Relaxed crystal structures

LiGaPo2 (I-42d), relaxed in r2SCAN:
{"group": "I-42d", "cell": {"a": 6.578, "c": 12.241}, "sites": [["Li", "4a", 0, 0, 0], ["Ga", "4b", 0, 0, 0.5], ["Po", "8d", 0.2641, 0.25, 0.125]]}
